Relaxed structures from a DFT study of Al on Hf's site in a stack of orthorhombic Hf0.5Zr0.5O2 between TiN(111) electrodes

They can include metastable forms and reference structures, such as a clean host or a free molecule. Learned potentials proposed many of the starting structures, and made any amorphous part.

A periodic cell (AlHf35N60O144Ti80Zr36, net moment 0.1 μB), relaxed in r2SCAN:
356
Lattice="15.1531 0 0 0 10.5307 0 -2.4378 1.1262 24.9902" pbc="T T T"
Ti 8.75 0.14 -0.001
Ti 11.774 0.076 0.004
Ti 1.093 2.745 0.039
Ti 4.079 2.837 0.019
Ti 10.155 2.757 0.019
Ti 1.095 8.014 0.034
Ti 4.091 8.101 0.007
Ti 10.234 8.081 0.002
Ti 2.663 0.16 0.078
Ti 2.651 5.425 0.064
N 7.176 1.077 1.048
N 10.216 6.29 1.003
N 1.111 1.012 1.141
N 10.248 1.013 1.09
N 13.254 1.046 1.095
N 4.148 1.071 1.121
N 2.597 3.666 1.137
N 5.641 3.713 1.07
N 8.688 3.688 1.063
N 11.722 3.656 1.067
N 14.738 3.659 1.1
N 1.111 6.279 1.138
N 4.138 6.33 1.117
N 7.169 6.336 1.062
N 13.237 6.29 1.072
N 2.601 8.929 1.142
N 8.689 8.931 1.07
N 11.741 8.909 1.097
N 14.752 8.928 1.123
N 5.648 8.971 1.091
Ti 10.212 4.574 2.244
Ti 8.686 7.179 2.231
Ti 2.617 1.936 2.336
Ti 5.649 1.946 2.266
Ti 8.682 1.922 2.269
Ti 11.736 1.922 2.275
Ti 14.743 1.908 2.321
Ti 1.114 4.543 2.326
Ti 7.176 4.545 2.254
Ti 13.242 4.528 2.278
Ti 4.138 4.563 2.322
Ti 2.616 7.195 2.336
Ti 5.652 7.215 2.261
Ti 11.731 7.184 2.265
Ti 14.744 7.166 2.323
Ti 1.1 9.814 2.329
Ti 4.153 9.829 2.321
Ti 7.176 9.819 2.262
Ti 10.211 9.826 2.305
Ti 13.244 9.79 2.298
N 5.659 0.188 3.514
N 8.701 0.17 3.505
N 11.729 0.16 3.533
N 7.179 2.805 3.498
N 10.213 2.797 3.51
N 13.232 2.794 3.544
N 5.656 5.446 3.51
N 8.7 5.434 3.487
N 11.721 5.424 3.51
N 7.184 8.068 3.5
N 10.214 8.052 3.508
N 13.228 8.052 3.548
N 14.744 0.163 3.568
N 1.101 2.793 3.576
N 4.133 2.799 3.555
N 2.617 5.423 3.572
N 14.742 5.423 3.559
N 1.099 8.057 3.575
N 4.135 8.059 3.552
N 2.616 10.69 3.57
Ti 7.189 1.018 4.714
Ti 8.707 3.685 4.714
Ti 7.175 6.299 4.704
Ti 10.208 6.326 4.746
Ti 8.7 8.944 4.723
Ti 1.115 1.034 4.841
Ti 4.128 1.036 4.79
Ti 13.208 1.018 4.8
Ti 10.212 1.056 4.76
Ti -0.416 3.678 4.785
Ti 2.631 3.687 4.828
Ti 5.651 3.664 4.756
Ti 11.708 3.676 4.782
Ti 1.121 6.298 4.834
Ti 4.13 6.291 4.803
Ti 13.202 6.283 4.786
Ti -0.415 8.944 4.794
Ti 2.633 8.943 4.824
Ti 5.665 8.939 4.756
Ti 11.709 8.936 4.796
N 5.701 1.932 5.937
N 8.703 1.91 5.931
N 10.207 4.529 5.939
N 7.192 4.565 5.872
N 5.671 7.194 5.937
N 8.696 7.173 5.929
N 10.193 9.801 5.941
N 7.182 9.856 5.908
N -0.432 1.912 6.006
N 2.639 1.884 6.02
N 11.72 1.944 5.969
N 4.161 4.53 6
N 1.106 4.554 6.005
N 13.182 4.582 6
N -0.437 7.177 5.994
N 2.631 7.152 6.003
N 11.712 7.204 5.968
N 1.095 9.816 6.006
N 4.16 9.806 5.962
N 13.173 9.848 6.009
Ti 7.232 2.854 7.013
Ti 5.736 5.416 7.007
Ti 8.686 5.383 7.046
Ti 7.198 8.108 6.992
Ti 5.646 10.727 7.023
Ti 1.094 2.809 7.146
Ti 4.211 2.777 7.138
Ti 10.219 2.75 7.126
Ti 13.25 2.856 7.096
Ti -0.454 5.411 7.109
Ti 11.631 5.491 7.087
Ti 10.213 8.025 7.124
Ti 1.083 8.071 7.146
Ti 4.197 8.087 7.116
Ti 13.24 8.119 7.09
Ti -0.48 10.675 7.122
Ti 8.695 10.673 7.057
Ti 11.614 10.763 7.106
Ti 2.653 5.361 7.191
Ti 2.67 10.594 7.196
O 5.828 9.008 8.142
O 5.851 3.664 8.197
O 7.169 6.343 8.169
O 1.196 1.103 8.361
O 8.71 3.625 8.435
O 1.138 6.391 8.373
O -0.583 8.776 8.442
O 4.245 0.946 8.481
O 9.935 1.025 8.49
O -0.569 3.511 8.451
O 9.968 6.267 8.459
O 8.699 8.825 8.459
Zr 2.683 2.257 9.544
Zr 10.452 4.495 9.595
Zr 0.716 4.729 9.591
Zr 2.62 7.547 9.57
Zr 10.444 9.775 9.586
Zr 0.689 9.996 9.594
Zr 8.092 1.874 9.739
Zr 13.125 1.778 9.845
Zr 4.969 4.459 9.841
Zr 8.085 7.133 9.789
Zr 13.088 7.068 9.841
Zr 4.85 9.676 9.792
O 6.66 0.616 10.62
O 6.66 3.199 10.74
O 11.751 3.231 10.718
O 6.64 5.859 10.721
O 6.615 8.456 10.715
O 11.713 8.497 10.723
O 11.711 0.597 10.81
O 11.699 5.863 10.812
O 1.769 0.744 11.01
O 1.421 3.301 10.992
O -0.826 5.606 11.011
O 1.752 6 11.012
O 1.348 8.581 11.016
O 9.175 0.527 11.087
O 4.036 2.95 11.105
O 9.211 3.155 11.117
O 9.161 5.799 11.074
O -0.816 10.864 11.068
O 3.963 8.206 11.226
O 9.177 8.406 11.168
O -1.074 2.865 11.42
O 14.027 8.114 11.441
O 4.338 5.487 11.585
O 4.365 10.746 11.576
Hf 5.528 1.83 12.015
Hf 7.75 4.495 11.999
Hf 5.497 7.098 12.044
Hf 7.741 9.765 11.951
Hf 10.575 1.868 12.055
Hf 12.931 4.451 12.062
Hf 10.574 7.13 12.078
Hf 12.902 9.716 12.061
Hf 0.496 1.827 12.228
Hf 2.698 4.484 12.188
Hf 0.471 7.084 12.224
Hf 2.7 9.74 12.179
O 6.89 0.683 13.242
O 11.889 0.642 13.314
O 6.466 3.313 13.278
O 11.527 3.287 13.289
O 6.872 5.939 13.296
O 11.883 5.903 13.312
O 11.519 8.549 13.299
O 6.46 8.588 13.26
O 1.429 3.189 13.534
O 1.765 5.807 13.468
O 1.423 8.455 13.494
O 1.764 11.09 13.501
O 8.868 4.009 13.744
O 9.519 1.383 13.789
O 9.506 6.639 13.792
O 8.843 9.282 13.754
O -0.63 1.297 13.887
O 4.529 1.441 13.895
O -1.244 3.999 13.86
O 3.801 3.975 13.877
O -0.644 6.546 13.877
O 4.525 6.689 13.929
O -1.255 9.265 13.866
O 3.788 9.26 13.921
Zr 12.904 2.247 14.618
Zr 7.84 2.264 14.577
Zr 5.412 4.887 14.636
Zr 10.514 4.863 14.605
Zr 7.814 7.523 14.575
Zr 12.909 7.493 14.629
Zr 10.498 10.129 14.6
Zr 5.456 10.163 14.556
Zr 2.829 7.475 14.75
Zr 2.873 2.242 14.789
Zr 0.439 4.822 14.838
Zr 0.389 10.107 14.769
O 6.471 8.783 15.85
O 6.864 0.874 15.859
O 11.882 0.884 15.901
O 6.514 3.527 15.867
O 11.539 3.506 15.884
O 6.822 6.135 15.888
O 11.861 6.149 15.893
O 1.58 6.33 15.858
O 11.518 8.78 15.885
O 1.744 0.973 16.023
O 1.45 8.876 16.059
O 1.592 3.677 16.174
O 8.895 2.838 16.341
O 8.87 8.097 16.334
O 4.419 10.762 16.322
O -1.154 2.872 16.351
O 3.905 2.903 16.439
O 4.293 5.472 16.388
O 9.483 5.456 16.368
O -1.213 8.116 16.382
O 9.486 10.719 16.373
O -0.672 5.494 16.493
O 3.824 8.129 16.465
O -0.639 10.762 16.485
Hf 5.511 1.921 17.113
Hf 10.515 1.907 17.146
Hf 5.458 7.159 17.116
Hf 10.514 7.193 17.133
Hf 7.821 9.8 17.131
Hf 7.843 4.54 17.153
Hf 12.868 4.537 17.178
Hf 12.87 9.81 17.169
Hf 2.827 9.867 17.226
Hf 0.427 1.961 17.291
Al 2.96 4.48 17.259
Hf 0.43 7.198 17.252
O 1.841 5.734 18.339
O 6.513 3.223 18.422
O 11.512 3.264 18.44
O 6.827 5.853 18.449
O 11.869 5.902 18.449
O 6.497 8.5 18.414
O 11.523 8.518 18.438
O 1.74 11.085 18.521
O 6.832 11.137 18.454
O 11.848 11.152 18.461
O 1.454 8.448 18.601
O 1.364 3.12 18.72
O 4.426 1.329 18.768
O 3.798 3.968 18.827
O 4.502 6.64 18.838
O 9.475 1.376 18.884
O -1.247 3.965 18.901
O 8.853 3.984 18.928
O 9.471 6.624 18.861
O -1.242 9.222 18.898
O 3.838 9.235 18.918
O 8.848 9.252 18.88
O -0.652 1.314 18.993
O -0.575 6.593 19.01
Zr 7.844 2.217 19.75
Zr 12.872 2.239 19.723
Zr 0.462 4.809 19.704
Zr 5.407 4.83 19.655
Zr 10.49 4.889 19.698
Zr 2.897 7.409 19.73
Zr 7.826 7.459 19.701
Zr 12.891 7.493 19.71
Zr 5.445 10.138 19.689
Zr 10.47 10.133 19.707
Zr 2.873 2.168 19.764
Zr 0.391 10.069 19.78
O 6.445 3.544 21.001
O 1.714 6.194 20.98
O 1.711 11.47 21.038
O 11.421 3.538 21.059
O 4.204 5.753 21.126
O 6.774 6.148 21.111
O 11.895 6.164 21.068
O 6.43 8.781 21.062
O 11.454 8.803 21.051
O 4.194 11.031 21.136
O 6.744 11.424 21.11
O 11.909 11.429 21.097
O 1.398 8.839 21.241
O 1.417 3.588 21.272
O 8.928 8.197 21.327
O -1.266 2.949 21.418
O 3.904 3.105 21.368
O 9.409 5.617 21.378
O -1.244 8.22 21.403
O 3.861 8.326 21.409
O 9.421 10.905 21.365
O 8.857 2.922 21.48
O -0.693 5.503 21.463
O -0.688 10.778 21.487
Hf 7.898 9.794 22.119
Hf 0.298 1.938 22.169
Hf 5.335 1.997 22.209
Hf 7.878 4.614 22.161
Hf 2.85 4.719 22.226
Hf 0.296 7.161 22.163
Hf 5.341 7.218 22.203
Hf 12.833 9.872 22.245
Hf 2.831 9.952 22.207
Hf 10.498 2.005 22.266
Hf 12.826 4.626 22.253
Hf 10.48 7.256 22.266
O 12.203 3.034 23.625
O 4.625 5.689 23.617
O 11.06 5.658 23.601
O 1.632 5.759 23.639
O 12.225 8.302 23.622
O 10.958 10.95 23.639
O 4.751 11.062 23.649
O 6.35 3.045 23.663
O 1.633 11.018 23.653
O 0.21 8.306 23.841
O 7.775 10.988 23.771
O 0.199 3.038 23.854
Ti 10.783 3.93 24.916
Ti 4.732 4.008 24.914
Ti 9.315 6.495 24.917
Ti 6.2 6.57 24.926
Ti 10.844 9.199 24.935
Ti 4.686 9.278 24.916
Ti 3.213 1.29 24.976
Ti 12.323 1.289 24.966
Ti 3.226 6.588 24.961
Ti 12.337 6.56 24.953

A periodic cell (AlHf35N60O144Ti80Zr36, net moment 1 μB), relaxed in r2SCAN:
356
Lattice="15.1531 0 0 0 10.5307 0 -2.4378 1.1262 24.9902" pbc="T T T"
Ti 8.749 0.143 -0.001
Ti 11.776 0.078 0.003
Ti 1.094 2.748 0.038
Ti 4.079 2.84 0.018
Ti 10.156 2.758 0.018
Ti 1.096 8.017 0.033
Ti 4.092 8.104 0.006
Ti 10.235 8.083 0.001
Ti 2.665 0.163 0.078
Ti 2.653 5.427 0.063
N 7.177 1.079 1.047
N 10.217 6.292 1.002
N 1.112 1.016 1.141
N 10.249 1.016 1.089
N 13.255 1.048 1.095
N 4.149 1.075 1.12
N 2.597 3.669 1.136
N 5.642 3.716 1.07
N 8.689 3.69 1.062
N 11.722 3.659 1.066
N 14.738 3.662 1.099
N 1.112 6.282 1.137
N 4.138 6.334 1.117
N 7.169 6.341 1.062
N 13.238 6.293 1.072
N 2.602 8.933 1.142
N 8.691 8.934 1.07
N 11.741 8.912 1.097
N 14.753 8.93 1.123
N 5.649 8.975 1.091
Ti 10.212 4.576 2.244
Ti 8.687 7.183 2.231
Ti 2.617 1.939 2.335
Ti 5.65 1.949 2.266
Ti 8.682 1.926 2.268
Ti 11.737 1.925 2.275
Ti 14.743 1.911 2.321
Ti 1.115 4.547 2.325
Ti 7.177 4.55 2.254
Ti 13.242 4.532 2.278
Ti 4.138 4.567 2.321
Ti 2.616 7.198 2.335
Ti 5.653 7.217 2.26
Ti 11.732 7.187 2.265
Ti 14.744 7.168 2.322
Ti 1.1 9.818 2.328
Ti 4.154 9.832 2.32
Ti 7.177 9.823 2.263
Ti 10.212 9.829 2.303
Ti 13.244 9.794 2.297
N 5.659 0.192 3.514
N 8.701 0.174 3.505
N 11.729 0.163 3.533
N 7.18 2.809 3.498
N 10.213 2.8 3.509
N 13.233 2.798 3.543
N 5.656 5.45 3.51
N 8.701 5.437 3.487
N 11.722 5.427 3.51
N 7.185 8.072 3.499
N 10.214 8.055 3.508
N 13.229 8.056 3.548
N 2.617 0.163 3.57
N 14.744 0.167 3.567
N 1.101 2.797 3.575
N 4.134 2.803 3.554
N 2.618 5.427 3.571
N 14.742 5.426 3.558
N 1.1 8.061 3.574
N 4.136 8.063 3.551
Ti 7.19 1.022 4.714
Ti 8.707 3.687 4.713
Ti 7.176 6.303 4.705
Ti 10.208 6.329 4.745
Ti 8.701 8.947 4.722
Ti 1.115 1.037 4.84
Ti 4.13 1.04 4.789
Ti 13.208 1.022 4.801
Ti 10.212 1.06 4.759
Ti -0.416 3.682 4.783
Ti 2.632 3.689 4.827
Ti 5.652 3.668 4.755
Ti 11.708 3.68 4.781
Ti 1.122 6.302 4.833
Ti 4.131 6.296 4.801
Ti 13.203 6.287 4.786
Ti -0.415 8.948 4.794
Ti 2.634 8.947 4.822
Ti 5.665 8.944 4.755
Ti 11.71 8.94 4.795
N 5.702 1.937 5.936
N 8.703 1.914 5.93
N 10.207 4.532 5.938
N 7.192 4.569 5.872
N 5.672 7.199 5.936
N 8.696 7.176 5.929
N 10.193 9.804 5.94
N 7.183 9.859 5.907
N -0.432 1.917 6.005
N 2.639 1.889 6.018
N 11.72 1.948 5.969
N 4.162 4.534 5.997
N 1.106 4.559 6.004
N 13.183 4.585 6
N -0.436 7.181 5.993
N 2.632 7.157 6.001
N 11.713 7.208 5.968
N 1.096 9.821 6.007
N 4.161 9.809 5.961
N 13.173 9.851 6.009
Ti 7.231 2.858 7.013
Ti 5.735 5.42 7.007
Ti 8.687 5.387 7.045
Ti 7.198 8.112 6.991
Ti 5.648 10.731 7.023
Ti 1.094 2.814 7.145
Ti 4.212 2.78 7.139
Ti 10.218 2.754 7.124
Ti 13.251 2.861 7.098
Ti -0.455 5.417 7.109
Ti 11.632 5.495 7.086
Ti 10.213 8.029 7.122
Ti 1.083 8.075 7.144
Ti 4.199 8.091 7.114
Ti 13.242 8.124 7.091
Ti -0.481 10.68 7.123
Ti 8.695 10.679 7.056
Ti 11.614 10.767 7.105
Ti 2.655 5.367 7.185
Ti 2.674 10.604 7.19
O 5.827 9.011 8.142
O 5.849 3.67 8.195
O 7.171 6.348 8.167
O 1.201 1.109 8.357
O -0.567 3.515 8.45
O 8.71 3.626 8.434
O 1.146 6.396 8.369
O -0.581 8.78 8.44
O 4.244 0.947 8.482
O 9.933 1.027 8.489
O 9.969 6.268 8.459
O 8.7 8.825 8.458
Zr 2.68 2.266 9.547
Zr 10.452 4.495 9.594
Zr 0.722 4.732 9.586
Zr 2.618 7.556 9.57
Zr 10.447 9.775 9.584
Zr 0.695 10 9.59
Zr 8.089 1.874 9.739
Zr 13.123 1.77 9.846
Zr 4.958 4.456 9.841
Zr 8.082 7.134 9.791
Zr 13.088 7.06 9.843
Zr 4.843 9.679 9.79
O 6.659 0.617 10.619
O 6.656 3.2 10.739
O 11.748 3.227 10.717
O 6.639 5.861 10.72
O 6.614 8.457 10.715
O 11.712 8.493 10.722
O 11.71 0.593 10.811
O 11.699 5.859 10.812
O 1.771 0.745 11.008
O 1.407 3.3 10.995
O -0.826 5.596 11.012
O 1.753 6.002 11.01
O 1.34 8.58 11.017
O 9.173 0.528 11.084
O 4.03 2.944 11.115
O 9.209 3.155 11.117
O 9.16 5.799 11.073
O -0.815 10.855 11.068
O 3.961 8.201 11.227
O 9.176 8.406 11.169
O -1.084 2.851 11.429
O 14.021 8.102 11.445
O 4.343 5.482 11.594
O 4.369 10.74 11.582
Hf 7.74 9.766 11.949
Hf 5.526 1.829 12.017
Hf 7.747 4.496 11.997
Hf 5.496 7.098 12.044
Hf 10.574 1.867 12.055
Hf 12.93 4.447 12.062
Hf 10.573 7.128 12.078
Hf 12.902 9.711 12.061
Hf 0.496 1.824 12.229
Hf 2.698 4.48 12.182
Hf 0.471 7.081 12.224
Hf 2.699 9.737 12.176
O 6.89 0.684 13.241
O 11.888 0.64 13.313
O 6.465 3.314 13.277
O 11.524 3.285 13.289
O 6.872 5.94 13.295
O 11.882 5.901 13.311
O 11.517 8.546 13.299
O 6.459 8.588 13.259
O 1.427 3.188 13.534
O 1.765 5.806 13.466
O 1.422 8.454 13.493
O 1.763 11.088 13.499
O 8.866 4.008 13.744
O 9.518 1.382 13.789
O 9.506 6.639 13.792
O 8.842 9.281 13.754
O -0.629 1.295 13.892
O 4.529 1.44 13.899
O -1.246 3.997 13.862
O 3.798 3.975 13.88
O -0.643 6.544 13.881
O 4.527 6.69 13.932
O -1.256 9.263 13.867
O 3.786 9.259 13.922
Zr 12.902 2.245 14.617
Zr 7.838 2.264 14.575
Zr 5.41 4.887 14.634
Zr 10.513 4.861 14.604
Zr 7.812 7.522 14.574
Zr 12.908 7.491 14.629
Zr 10.497 10.127 14.599
Zr 5.454 10.162 14.555
Zr 2.827 7.474 14.748
Zr 2.872 2.243 14.789
Zr 0.441 4.821 14.835
Zr 0.389 10.106 14.767
O 6.469 8.78 15.848
O 6.864 0.871 15.857
O 11.881 0.882 15.9
O 6.511 3.524 15.865
O 11.537 3.504 15.883
O 6.822 6.132 15.886
O 11.861 6.146 15.892
O 1.582 6.325 15.857
O 11.517 8.778 15.884
O 1.745 0.969 16.022
O 1.448 8.871 16.057
O 1.589 3.673 16.173
O 8.894 2.837 16.34
O 8.869 8.096 16.334
O 4.421 10.758 16.326
O -1.159 2.867 16.355
O 3.901 2.899 16.444
O 4.295 5.468 16.392
O 9.484 5.454 16.369
O -1.216 8.113 16.383
O 9.486 10.717 16.373
O -0.671 5.489 16.494
O 3.821 8.125 16.467
O -0.637 10.758 16.487
Hf 5.51 1.918 17.112
Hf 10.515 1.906 17.145
Hf 7.841 4.538 17.15
Hf 5.458 7.157 17.114
Hf 10.513 7.192 17.132
Hf 7.819 9.799 17.128
Hf 12.868 4.535 17.177
Hf 0.43 7.196 17.249
Hf 12.868 9.809 17.169
Hf 2.825 9.864 17.225
Hf 0.427 1.959 17.289
Al 2.96 4.476 17.259
O 1.841 5.734 18.339
O 6.512 3.224 18.419
O 11.511 3.263 18.44
O 6.827 5.853 18.445
O 11.868 5.902 18.447
O 6.496 8.5 18.412
O 11.521 8.518 18.437
O 1.74 11.086 18.52
O 6.832 11.137 18.451
O 11.847 11.152 18.46
O 1.452 8.448 18.598
O 1.363 3.12 18.718
O 4.428 1.331 18.772
O 3.796 3.967 18.831
O 4.502 6.641 18.84
O 9.475 1.377 18.884
O -1.25 3.965 18.903
O 8.852 3.985 18.927
O 9.471 6.624 18.861
O -1.245 9.223 18.901
O 3.835 9.235 18.921
O 8.846 9.252 18.878
O -0.652 1.315 18.993
O -0.576 6.593 19.008
Zr 7.842 2.218 19.747
Zr 12.871 2.239 19.722
Zr 0.462 4.809 19.703
Zr 5.408 4.83 19.652
Zr 10.489 4.888 19.697
Zr 2.894 7.409 19.728
Zr 7.825 7.46 19.698
Zr 12.89 7.493 19.709
Zr 5.445 10.138 19.686
Zr 10.468 10.133 19.706
Zr 2.871 2.167 19.763
Zr 0.39 10.07 19.779
O 6.441 3.542 20.999
O 1.714 6.192 20.98
O 1.711 11.468 21.037
O 11.419 3.537 21.059
O 4.207 5.744 21.129
O 6.774 6.146 21.106
O 11.893 6.163 21.066
O 6.427 8.779 21.061
O 11.452 8.802 21.051
O 4.196 11.023 21.139
O 6.744 11.422 21.108
O 11.908 11.429 21.096
O 1.396 8.838 21.238
O 1.414 3.587 21.27
O 8.926 8.197 21.325
O -1.268 2.948 21.418
O 3.897 3.097 21.374
O 9.408 5.616 21.377
O -1.246 8.219 21.403
O 3.856 8.318 21.412
O 9.42 10.904 21.365
O 8.854 2.922 21.478
O -0.694 5.502 21.463
O -0.689 10.777 21.487
Hf 7.896 9.794 22.118
Hf 0.297 1.937 22.168
Hf 5.335 1.995 22.208
Hf 7.876 4.614 22.16
Hf 2.848 4.716 22.225
Hf 0.294 7.161 22.163
Hf 5.342 7.215 22.2
Hf 2.829 9.948 22.205
Hf 12.832 9.872 22.244
Hf 10.495 2.005 22.264
Hf 12.825 4.626 22.252
Hf 10.477 7.254 22.263
O 12.205 3.037 23.626
O 4.626 5.693 23.621
O 11.063 5.66 23.6
O 1.633 5.76 23.639
O 12.226 8.305 23.623
O 10.96 10.951 23.637
O 6.351 3.046 23.662
O 1.635 11.02 23.652
O 4.753 11.064 23.652
O 0.211 8.308 23.84
O 7.774 10.99 23.77
O 0.2 3.04 23.853
Ti 10.784 3.931 24.915
Ti 4.733 4.011 24.914
Ti 9.318 6.499 24.918
Ti 6.198 6.574 24.929
Ti 10.845 9.202 24.936
Ti 4.686 9.284 24.917
Ti 3.213 1.294 24.976
Ti 12.325 1.292 24.965
Ti 3.228 6.592 24.959
Ti 12.338 6.565 24.952
